Relaxed structures: C2/c LuNbO4(110) on Pmn21 AgCd2GaS4(100)

3 cells of LuNbO4(110) on 2 of AgCd2GaS4(100), with [1-12] along [001]; the film is strained by +2.2% and −0.3% in the plane and −0.5% along its normal. The learned potential PET-MAD placed the film on the substrate, for up to three pairs of terminations. DFT then relaxed up to 6 Å on each side of the interface, with the rest of the substrate held and the rest of the film rigid, and the same atoms of each slab alone.

The interface (12 Ag, 24 Cd, 12 Ga, 24 Lu, 24 Nb, 96 O and 48 S atoms), relaxed in r2SCAN+rVV10:
240
Lattice="6.6091 0 0 0 13.8047 0 0 0 56" pbc="T T F"
S 2.26 1.436 6.928
S 2.26 8.338 6.928
S 5.91 5.937 7.024
S 5.91 12.839 7.024
Ag 3.529 6.31 7.637
Ag 3.529 13.212 7.637
Ga 0.283 0.88 7.655
Ga 0.283 7.782 7.655
Cd 3.299 2.227 9.081
S 5.863 2.232 9.107
Cd 0.031 4.655 9.057
Cd 3.299 9.129 9.081
S 5.863 9.135 9.107
Cd 0.031 11.557 9.057
S 2.572 4.667 9.311
S 2.572 11.569 9.311
S 2.583 0.945 11.177
S 5.599 5.622 11.18
Ga 3.32 5.684 11.204
S 2.583 7.848 11.177
S 5.599 12.524 11.18
Ga 3.32 12.586 11.204
Ag 0.047 1.029 11.269
Ag 0.047 7.931 11.269
S 2.567 4.667 13.095
S 2.567 11.569 13.095
Cd 3.335 2.244 13.211
Cd 3.335 9.146 13.211
Cd 0.03 4.659 13.255
Cd 0.03 11.561 13.255
S 5.872 2.236 13.371
S 5.872 9.138 13.371
Ga 0.011 1.214 15.267
S 2.287 1.226 15.267
Ag 3.312 5.79 15.267
S 5.847 5.974 15.267
Ga 0.011 8.116 15.267
S 2.287 8.129 15.267
Ag 3.312 12.692 15.267
S 5.847 12.876 15.267
S 5.872 2.236 17.163
S 5.872 9.138 17.163
Cd 3.335 2.244 17.323
Cd 0.03 4.659 17.278
Cd 3.335 9.146 17.323
Cd 0.03 11.561 17.278
S 2.567 4.667 17.438
S 2.567 11.569 17.438
S 2.542 0.928 19.334
Ag 0.008 1.112 19.334
Ga 3.316 5.688 19.334
S 5.591 5.676 19.334
S 2.542 7.831 19.334
Ag 0.008 8.015 19.334
Ga 3.316 12.591 19.334
S 5.591 12.578 19.334
S 2.567 4.667 21.231
S 2.567 11.569 21.231
Cd 3.335 2.244 21.346
Cd 3.335 9.146 21.346
Cd 0.03 4.659 21.391
Cd 0.03 11.561 21.391
S 5.872 2.236 21.506
S 5.872 9.138 21.506
Ga 0.011 1.214 23.402
S 2.287 1.226 23.402
Ag 3.312 5.79 23.402
S 5.847 5.974 23.402
Ga 0.011 8.116 23.402
S 2.287 8.129 23.402
Ag 3.312 12.692 23.402
S 5.847 12.876 23.402
S 5.83 2.359 25.188
Cd 0.023 11.479 25.28
S 5.878 9.043 25.351
S 2.552 11.389 25.437
Cd 3.31 2.281 25.45
Cd 0.029 4.781 25.541
S 2.585 4.724 25.639
Cd 3.306 8.946 25.595
Ag 6.563 1.08 27.195
S 2.447 0.743 27.291
Ga 3.269 12.406 27.338
S 5.546 12.542 27.337
Ag 0.212 7.772 27.379
Ga 3.376 5.707 27.56
S 5.637 5.523 27.75
S 2.759 7.868 27.805
Cd 0.192 10.744 28.398
Cd 3.212 2.206 29.141
S 2.493 11.351 29.17
S 5.693 2.059 29.319
S 2.421 4.578 29.337
S 6.292 8.782 29.717
Cd 3.871 9.297 30.033
Cd 6.416 4.407 30.055
O 2.947 1.756 31.359
O 0.634 6.196 31.381
O 5.032 11.084 31.391
Lu 2.887 5.735 31.749
Lu 0.637 10.394 31.747
Lu 5.223 1.252 31.78
O 4.303 7.41 31.877
O 0.034 2.95 32.054
O 2.691 9.511 32.101
O 2.078 12.027 32.13
O 4.913 4.948 32.168
O 0.552 0.445 32.329
Nb 6.042 6.934 32.575
Nb 1.742 2.289 32.658
Nb 3.845 11.624 32.685
O 0.07 8.692 32.925
O 4.483 13.376 32.942
O 2.328 4.08 32.966
O 4.539 2.215 33.534
O 2.273 6.784 33.505
O 0.018 11.389 33.541
Nb 3.065 8.473 33.694
Nb 5.329 3.901 33.75
Nb 0.905 13.038 33.774
O 6.391 5.894 34.165
O 4.165 10.458 34.191
O 2.055 1.303 34.26
O 4.697 7.939 34.547
O 2.543 12.572 34.649
O 0.317 3.391 34.666
O 4.136 4.71 34.939
O 1.907 9.297 34.899
O 6.349 0.08 34.973
Lu 4.051 0.471 34.984
Lu 1.822 5.058 34.959
Lu 6.199 9.65 34.951
Lu 0.674 1.758 36.148
O 4.987 2.128 36.136
Lu 5.067 6.363 36.132
O 2.777 6.74 36.123
Lu 2.863 10.947 36.145
O 0.573 11.32 36.123
O 2.18 3.51 36.534
O 6.577 8.102 36.516
O 4.378 12.7 36.536
O 2.715 0.969 36.833
O 0.512 5.57 36.833
O 4.918 10.172 36.833
Nb 3.847 2.967 37.324
Nb 1.644 7.568 37.324
Nb 6.05 12.17 37.324
O 0.155 0.047 37.635
O 4.561 4.649 37.635
O 2.358 9.25 37.635
O 0.142 2.77 38.061
O 4.548 7.371 38.061
O 2.345 11.973 38.061
Nb 0.866 4.45 38.371
Nb 5.272 9.052 38.371
Nb 3.069 13.653 38.371
O 4.194 1.843 38.858
O 1.991 6.444 38.858
O 6.397 11.046 38.858
O 2.536 3.901 39.167
O 0.333 8.502 39.167
O 4.739 13.104 39.167
O 1.93 0.662 39.594
Lu 6.235 1.068 39.553
O 6.336 5.264 39.594
Lu 4.032 5.669 39.553
O 4.133 9.865 39.594
Lu 1.829 10.271 39.553
O 0.565 2.756 40.717
O 4.971 7.357 40.717
O 2.768 11.959 40.717
Lu 2.869 2.356 40.759
Lu 0.665 6.957 40.759
Lu 5.072 11.559 40.759
O 4.366 4.122 41.149
O 2.163 8.723 41.149
O 6.569 13.325 41.149
O 4.908 1.575 41.449
O 2.705 6.177 41.449
O 0.501 10.778 41.449
Nb 6.039 3.574 41.94
Nb 3.836 8.175 41.94
Nb 1.633 12.777 41.94
O 2.347 0.654 42.251
O 0.144 5.255 42.251
O 4.55 9.857 42.251
O 2.335 3.376 42.677
O 0.132 7.978 42.677
O 4.538 12.58 42.677
Nb 5.262 0.455 42.987
Nb 3.059 5.057 42.987
Nb 0.856 9.658 42.987
O 6.387 2.45 43.474
O 4.184 7.051 43.474
O 1.981 11.653 43.474
O 4.728 4.507 43.783
O 2.525 9.109 43.783
O 0.322 13.71 43.783
O 4.122 1.303 44.165
Lu 1.833 1.646 44.193
O 1.919 5.905 44.165
Lu 6.239 6.248 44.193
O 6.325 10.506 44.165
Lu 4.036 10.85 44.193
Lu 5.085 2.966 45.372
O 2.748 3.329 45.395
Lu 2.882 7.568 45.372
O 0.545 7.93 45.395
Lu 0.679 12.17 45.372
O 4.952 12.532 45.395
O 2.176 0.048 45.753
O 6.582 4.65 45.753
O 4.379 9.252 45.753
O 0.483 2.134 46.202
O 4.889 6.735 46.202
O 2.686 11.337 46.202
Nb 1.577 4.067 46.633
Nb 5.983 8.668 46.633
Nb 3.78 13.27 46.633
O 4.572 1.184 46.771
O 2.369 5.785 46.771
O 0.166 10.387 46.771
O 4.647 3.892 47.439
O 2.444 8.494 47.439
O 0.241 13.095 47.439
Nb 0.855 1.071 47.807
Nb 5.261 5.672 47.807
Nb 3.058 10.274 47.807
O 2.015 2.976 48.13
O 6.421 7.577 48.13
O 4.218 12.179 48.13
O 2.574 0.53 48.46
Lu 4.066 2.129 48.518
O 0.37 5.131 48.46
Lu 1.863 6.731 48.518
O 4.777 9.733 48.46
Lu 6.269 11.333 48.518
O 6.171 1.525 49.029
O 3.968 6.127 49.029
O 1.765 10.728 49.029

The strained slab of C2/c LuNbO4(110) alone (24 Lu, 24 Nb and 96 O atoms), relaxed in r2SCAN+rVV10:
144
Lattice="6.6091 0 0 0 13.8047 0 0 0 32" pbc="T T F"
O 2.938 1.851 7.2
O 0.735 6.452 7.2
O 5.141 11.054 7.2
Lu 5.057 1.265 7.693
Lu 2.854 5.866 7.693
Lu 0.651 10.468 7.693
O 6.531 2.855 7.766
O 4.328 7.457 7.766
O 2.125 12.059 7.766
O 0.485 0.417 8.084
O 4.891 5.019 8.084
O 2.688 9.62 8.084
Nb 1.652 2.324 8.42
Nb 6.058 6.925 8.42
Nb 3.855 11.527 8.42
O 2.261 4.118 8.751
O 0.058 8.72 8.751
O 4.464 13.321 8.751
O 4.535 2.195 9.426
O 2.332 6.797 9.426
O 0.129 11.398 9.426
Nb 5.331 3.919 9.577
Nb 3.127 8.521 9.577
Nb 0.924 13.122 9.577
O 2.023 1.256 10.012
O 6.429 5.857 10.012
O 4.226 10.459 10.012
O 0.341 3.34 10.437
O 4.747 7.942 10.437
O 2.544 12.544 10.437
O 6.346 0.068 10.798
Lu 4.029 0.432 10.812
O 4.143 4.67 10.798
Lu 1.826 5.034 10.812
O 1.94 9.271 10.798
Lu 6.232 9.635 10.812
Lu 0.668 1.748 11.986
O 4.994 2.096 11.996
Lu 5.074 6.349 11.986
O 2.791 6.697 11.996
Lu 2.871 10.951 11.986
O 0.588 11.299 11.996
O 2.177 3.482 12.374
O 6.583 8.083 12.374
O 4.38 12.685 12.374
O 2.72 0.95 12.68
O 0.517 5.551 12.68
O 4.923 10.153 12.68
Nb 3.852 2.948 13.171
Nb 1.649 7.549 13.171
Nb 6.055 12.151 13.171
O 0.16 0.028 13.482
O 4.566 4.63 13.482
O 2.363 9.231 13.482
O 0.148 2.751 13.908
O 4.554 7.352 13.908
O 2.351 11.954 13.908
Nb 0.871 4.431 14.219
Nb 5.277 9.033 14.219
Nb 3.074 13.634 14.219
O 4.2 1.824 14.705
O 1.997 6.426 14.705
O 6.403 11.027 14.705
O 2.541 3.881 15.015
O 0.338 8.483 15.015
O 4.744 13.085 15.015
O 1.935 0.643 15.441
Lu 6.24 1.049 15.401
O 6.341 5.245 15.441
Lu 4.037 5.65 15.401
O 4.138 9.846 15.441
Lu 1.834 10.252 15.401
Lu 2.874 2.337 16.607
O 0.57 2.737 16.565
Lu 0.671 6.938 16.607
O 4.976 7.338 16.565
Lu 5.077 11.54 16.607
O 2.773 11.94 16.565
O 4.372 4.103 16.996
O 2.168 8.704 16.996
O 6.575 13.306 16.996
O 4.913 1.556 17.296
O 2.71 6.158 17.296
O 0.507 10.759 17.296
Nb 6.044 3.554 17.787
Nb 3.841 8.156 17.787
Nb 1.638 12.758 17.787
O 2.353 0.635 18.099
O 0.149 5.236 18.099
O 4.556 9.838 18.099
O 2.34 3.357 18.524
O 0.137 7.959 18.524
O 4.543 12.561 18.524
Nb 5.267 0.436 18.835
Nb 3.064 5.038 18.835
Nb 0.861 9.639 18.835
O 6.392 2.431 19.322
O 4.189 7.032 19.322
O 1.986 11.634 19.322
O 4.733 4.488 19.631
O 2.53 9.09 19.631
O 0.327 13.691 19.631
O 4.127 1.284 20.012
Lu 1.838 1.627 20.04
O 1.924 5.886 20.012
Lu 6.244 6.229 20.04
O 6.33 10.487 20.012
Lu 4.041 10.831 20.04
Lu 5.09 2.947 21.22
O 2.754 3.31 21.242
Lu 2.887 7.549 21.22
O 0.551 7.911 21.242
Lu 0.684 12.151 21.22
O 4.957 12.513 21.242
O 2.181 0.029 21.6
O 6.587 4.631 21.6
O 4.384 9.232 21.6
O 0.488 2.115 22.049
O 4.894 6.716 22.049
O 2.691 11.318 22.049
Nb 1.583 4.048 22.48
Nb 5.989 8.649 22.48
Nb 3.785 13.251 22.48
O 4.577 1.165 22.618
O 2.374 5.766 22.618
O 0.172 10.368 22.618
O 4.652 3.873 23.287
O 2.449 8.475 23.287
O 0.246 13.076 23.287
Nb 0.861 1.052 23.655
Nb 5.267 5.653 23.655
Nb 3.063 10.255 23.655
O 2.021 2.957 23.977
O 6.427 7.558 23.977
O 4.224 12.16 23.977
O 2.579 0.511 24.307
O 0.376 5.112 24.307
O 4.782 9.714 24.307
Lu 4.071 2.11 24.366
Lu 1.868 6.712 24.366
Lu 6.274 11.314 24.366
O 6.176 1.506 24.877
O 3.973 6.108 24.877
O 1.77 10.709 24.877

The interface (12 Ag, 24 Cd, 12 Ga, 24 Lu, 24 Nb, 96 O and 48 S atoms), relaxed in r2SCAN+rVV10:
240
Lattice="6.6091 0 0 0 13.8047 0 0 0 56" pbc="T T F"
S 2.684 4.896 6.81
S 2.684 11.798 6.81
S 5.941 2.275 7.369
S 5.941 9.177 7.369
Cd 3.536 2.828 7.738
Cd 0.461 4.504 7.665
Cd 3.536 9.73 7.738
Cd 0.461 11.406 7.665
S 2.342 1.209 9.247
Ag 3.234 5.634 9.155
S 2.342 8.111 9.247
Ag 3.234 12.536 9.155
Ga 0.045 1.249 9.251
S 5.837 6.006 9.262
Ga 0.045 8.152 9.251
S 5.837 12.908 9.262
S 5.892 2.262 11.166
S 5.892 9.165 11.166
Cd 3.35 2.215 11.327
Cd 0.034 4.694 11.269
Cd 3.35 9.117 11.327
Cd 0.034 11.596 11.269
S 2.581 4.654 11.425
S 2.581 11.557 11.425
S 2.542 0.928 13.327
Ag 0.008 1.112 13.327
Ga 3.316 5.688 13.327
S 5.591 5.676 13.327
S 2.542 7.831 13.327
Ag 0.008 8.015 13.327
Ga 3.316 12.591 13.327
S 5.591 12.578 13.327
S 2.567 4.667 15.223
S 2.567 11.569 15.223
Cd 3.335 2.244 15.338
Cd 3.335 9.146 15.338
Cd 0.03 4.659 15.383
Cd 0.03 11.561 15.383
S 5.872 2.236 15.498
S 5.872 9.138 15.498
Ga 0.011 1.214 17.394
S 2.287 1.226 17.394
Ag 3.312 5.79 17.394
S 5.847 5.974 17.394
Ga 0.011 8.116 17.394
S 2.287 8.129 17.394
Ag 3.312 12.692 17.394
S 5.847 12.876 17.394
S 5.872 2.236 19.29
S 5.872 9.138 19.29
Cd 0.03 4.659 19.406
Cd 0.03 11.561 19.406
Cd 3.335 2.244 19.45
Cd 3.335 9.146 19.45
S 2.567 4.667 19.566
S 2.567 11.569 19.566
S 2.542 0.928 21.462
Ag 0.008 1.112 21.462
Ga 3.316 5.688 21.462
S 5.591 5.676 21.462
S 2.542 7.831 21.462
Ag 0.008 8.015 21.462
Ga 3.316 12.591 21.462
S 5.591 12.578 21.462
S 2.567 4.667 23.358
S 2.567 11.569 23.358
Cd 3.335 2.244 23.473
Cd 0.03 4.659 23.518
Cd 3.335 9.146 23.473
Cd 0.03 11.561 23.518
S 5.872 2.236 23.633
S 5.872 9.138 23.633
S 2.306 1.024 25.433
S 5.705 6.07 25.425
Ga 0.031 1.131 25.466
Ag 3.136 6.002 25.515
Ga 6.575 8.172 25.575
S 2.244 8.378 25.634
S 5.878 12.78 25.552
Ag 3.316 12.453 25.731
S 5.837 2.164 27.302
Cd 3.282 2.303 27.337
S 2.177 4.574 27.421
Cd 6.253 4.649 27.399
S 5.879 9.134 27.531
Cd 0.329 11.472 27.463
Cd 3.36 9.18 27.815
S 2.816 11.686 28.161
Ag 0.713 1.307 29.173
S 6.098 12.88 29.343
Ga 2.781 5.377 29.443
S 2.113 7.535 29.354
Ag 6.103 7.348 29.489
S 5.018 5.097 29.55
Ga 3.884 13.202 29.611
S 3.108 1.527 29.711
O 2.165 4.488 31.056
O 6.42 8.701 31.466
O 4.093 13.07 31.502
Lu 4.393 3.511 31.777
Lu 2.064 8.145 31.916
Lu 6.438 12.64 31.944
O 3.461 9.745 32.116
O 1.223 0.504 32.157
O 6.345 2.658 32.202
O 5.813 5.13 32.308
O 4.056 7.275 32.403
O 1.795 11.868 32.4
Nb 0.96 4.668 32.607
Nb 5.185 9.206 32.73
Nb 2.93 0.052 32.787
O 3.622 1.819 32.961
O 1.421 6.415 33.068
O 5.775 10.991 33.094
O 3.573 4.486 33.486
O 5.739 13.741 33.617
O 1.364 9.101 33.675
Nb 0.008 1.601 33.774
Nb 4.398 6.164 33.909
Nb 2.171 10.775 33.9
O 1.167 3.633 34.2
O 5.498 8.213 34.351
O 3.281 12.839 34.358
O 1.634 1.1 34.675
O 3.798 10.313 34.776
O 5.978 5.75 34.871
O 5.463 2.475 34.965
Lu 3.15 2.787 35.017
O 3.205 6.985 35.082
Lu 0.895 7.381 35.099
O 1.004 11.623 35.093
Lu 5.312 11.977 35.086
O 4.051 4.452 36.195
Lu 4.166 8.68 36.249
O 1.873 9.05 36.246
O 6.277 13.684 36.222
Lu 6.371 4.092 36.253
Lu 1.957 13.292 36.252
O 3.484 1.242 36.613
O 1.267 5.827 36.663
O 5.669 10.434 36.651
O 1.809 3.299 36.94
O 6.215 7.901 36.94
O 4.012 12.502 36.94
Nb 5.143 0.696 37.431
Nb 2.94 5.298 37.431
Nb 0.737 9.899 37.431
O 5.857 2.378 37.742
O 3.654 6.979 37.742
O 1.451 11.581 37.742
O 1.439 0.499 38.168
O 5.845 5.101 38.168
O 3.642 9.702 38.168
Nb 2.163 2.179 38.479
Nb 6.569 6.781 38.479
Nb 4.366 11.382 38.479
O 3.288 4.174 38.965
O 1.085 8.775 38.965
O 5.491 13.377 38.965
O 3.832 1.63 39.275
O 1.629 6.231 39.275
O 6.035 10.833 39.275
O 1.023 2.993 39.701
Lu 5.329 3.398 39.661
O 5.429 7.594 39.701
Lu 3.126 8 39.661
O 3.227 12.196 39.701
Lu 0.923 12.602 39.661
O 1.862 0.485 40.825
O 6.268 5.087 40.825
O 4.065 9.688 40.825
Lu 4.165 0.085 40.867
Lu 1.962 4.686 40.867
Lu 6.368 9.288 40.867
O 5.663 1.851 41.256
O 3.46 6.452 41.256
O 1.257 11.054 41.256
O 4.001 3.906 41.556
O 1.798 8.508 41.556
O 6.204 13.109 41.556
Nb 0.727 1.303 42.047
Nb 5.133 5.904 42.047
Nb 2.929 10.506 42.047
O 1.441 2.985 42.358
O 5.847 7.586 42.358
O 3.644 12.188 42.358
O 3.631 1.106 42.784
O 1.428 5.707 42.784
O 5.834 10.309 42.784
Nb 4.355 2.786 43.095
Nb 2.152 7.387 43.095
Nb 6.558 11.989 43.095
O 1.074 0.179 43.581
O 5.48 4.78 43.581
O 3.277 9.382 43.581
O 6.025 2.236 43.891
O 3.822 6.838 43.891
O 1.619 11.44 43.891
O 3.215 3.634 44.272
Lu 0.926 3.977 44.3
O 1.012 8.235 44.272
Lu 5.332 8.579 44.3
O 5.418 12.837 44.272
Lu 3.129 13.18 44.3
Lu 6.381 0.696 45.48
O 4.045 1.058 45.502
Lu 4.178 5.297 45.48
O 1.842 5.66 45.502
Lu 1.975 9.899 45.48
O 6.248 10.261 45.502
O 1.269 2.379 45.86
O 5.675 6.981 45.86
O 3.472 11.582 45.86
O 6.186 4.465 46.309
O 3.983 9.066 46.309
O 1.78 13.668 46.309
Nb 2.874 1.796 46.74
Nb 0.671 6.398 46.74
Nb 5.077 10.999 46.74
O 3.666 3.514 46.878
O 1.463 8.116 46.878
O 5.869 12.718 46.878
O 5.944 1.621 47.547
O 3.741 6.223 47.547
O 1.538 10.825 47.547
Nb 6.558 3.402 47.914
Nb 4.355 8.003 47.914
Nb 2.152 12.605 47.914
O 3.312 0.705 48.237
O 1.109 5.307 48.237
O 5.515 9.908 48.237
O 1.667 2.861 48.567
Lu 3.16 4.46 48.626
O 6.073 7.462 48.567
Lu 0.957 9.062 48.626
O 3.87 12.064 48.567
Lu 5.363 13.663 48.626
O 5.264 3.856 49.137
O 3.061 8.457 49.137
O 0.858 13.059 49.137
